Relaxed structures: PtSn4 with Zn on 1 of 4 Pt sites and Al on 3 of 16 Sn sites

The cell and atoms relaxed within their starting symmetry. The learned potential PET-MAD chose the sites of any additives.

The crystal (Al3Pt3Sn13Zn), relaxed in r2SCAN:
20
Lattice="6.5344 0.0224 0.0134 3.189 8.4285 -0.0034 3.1733 -1.1188 8.3378" pbc="T T T"
Sn 7.981 7.524 0.527
Sn 5.681 2.062 0.765
Sn 4.97 7.756 0.861
Pt 8.13 1.9 2.115
Sn 7.324 4.65 2.144
Pt 3.217 6.002 2.152
Al 3.603 3.484 2.294
Sn 6.304 0.112 3.348
Sn 3.296 0.223 3.553
Al 5.292 5.94 3.635
Al 9.287 5.481 4.617
Sn 8.043 2.856 4.701
Sn 4.932 3.065 4.82
Sn 7.428 -0.283 6.097
Pt 4.807 5.479 6.151
Sn 7.243 6.793 6.181
Zn 3.241 1.186 6.302
Sn 9.571 3.838 7.512
Sn 6.572 4.013 7.835
Sn 5.513 1.219 7.857
